Relaxed structures from a DFT study of gaseous TaF5(SMe2); name: (dimethyl sulfide)pentafluorotantalum

They can include metastable forms and fragments. An ion may have rearranged or come apart. Learned potentials proposed many of the starting structures.

The neutral form of TaF5(SMe2) (2 C, 5 F, 6 H, 1 S and 1 Ta atoms, singlet), relaxed in ωB97X-D3(BJ):
15
pbc="F F F"
Ta 1.069 -1.409 0.708
F 2.365 -2.741 0.727
F 1.344 -0.866 -1.09
F 2.132 0.047 1.271
F 0.459 -1.603 2.476
F -0.408 -2.433 0.127
C 0.185 1.913 -0.065
S -0.762 0.538 0.594
C -1.73 0.075 -0.845
H 0.759 1.589 -0.943
H 0.875 2.238 0.724
H -0.501 2.731 -0.323
H -2.405 0.903 -1.105
H -2.315 -0.812 -0.571
H -1.066 -0.168 -1.685

The cation of TaF5(SMe2) (2 C, 5 F, 6 H, 1 S and 1 Ta atoms, charge +1, doublet), relaxed in ωB97X-D3(BJ):
15
pbc="F F F"
Ta 1.565 -2.107 1.141
F 2.092 -2.602 -0.551
F 0.505 -0.696 0.319
F 2.474 -0.771 2.028
F 2.565 -3.436 1.948
F -0.013 -2.763 1.831
C -0.052 2.293 -0.38
S -1.322 1.29 0.332
C -2 0.453 -1.068
H 0.668 1.634 -0.891
H 0.434 2.85 0.431
H -0.511 2.985 -1.106
H -2.445 1.201 -1.745
H -2.769 -0.242 -0.706
H -1.191 -0.088 -1.583

The anion of TaF5(SMe2) (2 C, 5 F, 6 H, 1 S and 1 Ta atoms, charge -1, doublet), relaxed in ωB97X-D3(BJ):
15
pbc="F F F"
Ta 1.034 -1.362 0.66
F 2.398 -2.758 0.635
F 1.23 -0.753 -1.178
F 2.414 -0.013 1.204
F 0.442 -1.558 2.479
F -0.342 -2.677 0.029
C 0.148 1.927 -0.019
S -0.743 0.505 0.626
C -1.757 0.102 -0.803
H 0.662 1.637 -0.945
H 0.907 2.184 0.732
H -0.535 2.774 -0.187
H -2.493 0.897 -0.997
H -2.261 -0.845 -0.568
H -1.103 -0.06 -1.67

The neutral form of TaF4(SMe2) (2 C, 4 F, 6 H, 1 S and 1 Ta atoms, doublet), relaxed in ωB97X-D3(BJ):
14
pbc="F F F"
Ta 2.057 -0.105 -0.089
F 1.91 -1.35 1.328
F 1.846 0.417 -1.896
F 3.925 -0.345 -0.26
F 1.133 1.366 0.731
C -1.218 0.637 -1.211
S -0.51 -0.809 -0.417
C -1.181 -0.654 1.24
H -2.31 0.53 -1.264
H -0.939 1.542 -0.655
H -0.8 0.683 -2.224
H -0.909 0.322 1.663
H -2.272 -0.779 1.209
H -0.733 -1.454 1.843

The cation of TaF4(SMe2) (2 C, 4 F, 6 H, 1 S and 1 Ta atoms, charge +1, singlet), relaxed in ωB97X-D3(BJ):
14
pbc="F F F"
Ta 1.998 -0.02 0.009
F 1.253 1.502 0.696
F 2.042 -1.484 1.105
F 3.753 0.477 0.211
F 2.021 -0.189 -1.813
C -1.199 0.498 -1.326
S -0.461 -0.811 -0.336
C -1.223 -0.57 1.277
H -2.271 0.282 -1.43
H -1.049 1.48 -0.858
H -0.73 0.462 -2.319
H -1.079 0.46 1.63
H -2.293 -0.799 1.185
H -0.762 -1.288 1.97

The anion of TaF4(SMe2) (2 C, 4 F, 6 H, 1 S and 1 Ta atoms, charge -1, singlet), relaxed in ωB97X-D3(BJ):
14
pbc="F F F"
Ta 2.631 -0.172 0.252
F 1.193 -1.45 0.257
F 4.039 1.123 0.246
F 3.906 -1.597 0.324
F 1.331 1.244 0.174
C -1.319 0.016 -1.501
S -2.636 0.17 -0.283
C -1.641 0.177 1.217
H -0.631 0.87 -1.439
H -0.745 -0.906 -1.338
H -1.793 -0.01 -2.494
H -1.057 -0.75 1.301
H -0.945 1.026 1.217
H -2.333 0.26 2.068
